Relaxed structures: Ge0.875Sn0.125/Si0.5Ge0.40625Sn0.09375 on Ge0.90625Sn0.09375(001)

Each layer is strained to the substrate's lattice, and an alloy is one quasirandom cell.

Bulk Si0.5Ge0.40625Sn0.09375, strained in its (001) plane (Si0.5Ge0.40625Sn0.09375), relaxed in r2SCAN+rVV10:
{"group": "Pm", "cell": {"a": 8.108, "b": 8.108, "c": 11.051, "beta": 90.0}, "sites": [["Ge", "1a", 0.2521, 0, 0.1835], ["Ge", "1a", 0.7514, 0, 0.6821], ["Ge", "1b", 0.0062, 0.5, 0.0607], ["Ge", "1b", 0.5118, 0.5, 0.5588], ["Ge", "1b", 0.7609, 0.5, 0.1915], ["Ge", "2c", 0.0029, 0.2315, 0.4311], ["Ge", "2c", 0.498, 0.2444, 0.4356], ["Ge", "2c", 0.7491, 0.2476, 0.8147], ["Ge", "2c", 0.7507, 0.239, 0.308], ["Si", "1a", 0.0052, 0, 0.5644], ["Si", "1a", 0.2481, 0, 0.6878], ["Si", "1a", 0.4948, 0, 0.5645], ["Si", "1a", 0.5042, 0, 0.0618], ["Si", "1a", 0.749, 0, 0.1785], ["Si", "1a", 0.9965, 0, 0.0618], ["Si", "1b", 0.239, 0.5, 0.1975], ["Si", "1b", 0.7393, 0.5, 0.6958], ["Si", "2c", 0.0018, 0.2435, 0.9397], ["Si", "2c", 0.2494, 0.229, 0.8214], ["Si", "2c", 0.2495, 0.2482, 0.3102], ["Si", "2c", 0.4975, 0.2309, 0.935], ["Sn", "1b", 0.2605, 0.5, 0.7022], ["Sn", "1b", 0.4943, 0.5, 0.06], ["Sn", "1b", 0.9888, 0.5, 0.5578]]}

A superlattice of the two layers (65 Ge, 22 Si and 9 Sn atoms), relaxed in r2SCAN:
96
Lattice="8.1077 0 0 0 8.1077 0 0 0 33.9503" pbc="T T T"
Ge 4.051 4.052 0.71
Ge 8.102 4.081 0.734
Ge 4.052 8.104 0.727
Ge 8.106 8.074 0.709
Ge 2.021 4.076 2.098
Ge 6.082 4.064 2.14
Ge 2.013 8.076 2.125
Ge 6.093 8.088 2.136
Ge 1.946 2.043 3.44
Ge 6.165 2.021 3.521
Ge 2.043 6.052 3.56
Ge 6.068 6.076 3.589
Ge 0.048 2.043 4.961
Sn 4.013 2.036 4.978
Ge 0.021 6.058 4.962
Ge 4.036 6.053 5.026
Ge 0.104 8.095 6.33
Ge 0.026 4.062 6.419
Ge 4.043 4.112 6.538
Ge 3.937 8.027 6.452
Sn 6.109 0.052 7.834
Ge 6.122 4.021 7.855
Ge 2.001 4.084 7.93
Ge 1.987 8.069 7.914
Ge 1.952 2.019 9.289
Ge 6.176 2.118 9.362
Ge 2.014 6.08 9.409
Sn 6.081 6.01 9.497
Ge 0.03 2.038 10.822
Sn 4.045 2.042 10.849
Ge 0.109 6.077 10.92
Ge 3.94 6.065 10.963
Ge 0.029 0.003 12.278
Ge 0.049 4.053 12.268
Ge 4.016 4.114 12.429
Ge 4.038 8.045 12.4
Ge 6.149 4.082 13.705
Ge 6.129 8.071 13.732
Ge 1.967 4.053 13.776
Ge 1.99 8.1 13.777
Ge 1.921 2.032 15.14
Ge 6.204 2.033 15.08
Ge 1.983 6.063 15.196
Ge 6.139 6.063 15.189
Sn 4.075 2.114 16.546
Ge 4.058 5.987 16.534
Ge 8.107 2.049 16.648
Ge 0.01 6.064 16.677
Si 4.077 4.149 18.049
Si 8.098 4.056 18.036
Ge 0.029 0.006 18.089
Sn 4.033 8.016 18.137
Si 6.078 4.084 19.33
Ge 2.044 4.078 19.409
Si 1.927 8.101 19.587
Ge 6.186 8.097 19.568
Si 2.032 2.053 20.81
Ge 6.079 2.142 20.787
Ge 6.111 5.979 20.829
Si 2.007 6.069 20.842
Ge 0.025 2.191 22.149
Ge 4.037 2.083 22.212
Ge 0.031 5.926 22.202
Ge 4.038 6.032 22.213
Ge 4.147 0.003 23.577
Sn 8.015 0.017 23.574
Si 4.007 4.056 23.643
Si 0.046 4.046 23.656
Ge 6.088 4.051 24.944
Si 2.014 4.051 25.012
Si 5.987 0.004 25.1
Sn 2.113 0.004 25.177
Ge 6.065 2.052 26.417
Ge 6.068 6.058 26.412
Si 2.026 2.207 26.495
Si 2.023 5.902 26.491
Si 0.011 2.087 27.791
Si 4.031 2.197 27.757
Si 4.031 5.911 27.758
Si 0.011 6.021 27.792
Ge 0.051 0.001 29.108
Sn 3.993 0.003 29.106
Si 4.088 4.051 29.195
Si 8.066 4.053 29.157
Ge 6.164 0.004 30.53
Si 6.087 4.049 30.498
Ge 2.013 4.05 30.519
Si 1.928 0.002 30.626
Si 1.995 2.019 31.905
Ge 6.102 2.058 31.891
Ge 6.09 6.048 31.869
Si 2.003 6.087 31.89
Ge 4.028 6.083 33.248
Ge 0.019 2.043 33.306
Ge 4.026 2.02 33.251
Ge 0.013 6.059 33.253
